Relaxed structures: Fm-3m Ni(110) on P42/mnm GeO2(100)

3 cells of Ni(110) on 2 of GeO2(100), with [1-1-2] along [010]; the film is strained by +3.5% and −4.3% in the plane and +0.4% along its normal. The learned potential PET-MAD placed the film on the substrate, for up to three pairs of terminations. DFT then relaxed up to 6 Å on each side of the interface, with the rest of the substrate held and the rest of the film rigid, and the same atoms of each slab alone.

The strained slab of Fm-3m Ni(110) alone (Ni30), relaxed in r2SCAN+rVV10:
30
Lattice="0 4.3996 0 -5.7505 0 0 0 0 25.6" pbc="T T F"
Ni -5.718 1.277 7.364
Ni -1.884 2.744 7.364
Ni -3.801 4.21 7.364
Ni -1.883 0.542 8.479
Ni -3.8 2.009 8.479
Ni -5.716 3.475 8.479
Ni -5.716 1.278 9.72
Ni -1.882 2.745 9.72
Ni -3.799 4.211 9.72
Ni -1.881 0.546 10.964
Ni -3.798 2.012 10.964
Ni -5.715 3.479 10.964
Ni -5.714 1.278 12.181
Ni -1.88 2.745 12.181
Ni -3.797 4.211 12.181
Ni -1.877 0.542 13.416
Ni -3.794 2.009 13.416
Ni -5.711 3.475 13.416
Ni -5.711 1.276 14.647
Ni -1.877 2.742 14.647
Ni -3.794 4.209 14.647
Ni -1.877 0.542 15.879
Ni -3.794 2.009 15.879
Ni -5.711 3.475 15.879
Ni -5.711 1.276 17.11
Ni -1.877 2.742 17.11
Ni -3.794 4.209 17.11
Ni -1.877 0.542 18.342
Ni -3.794 2.009 18.342
Ni -5.711 3.475 18.342
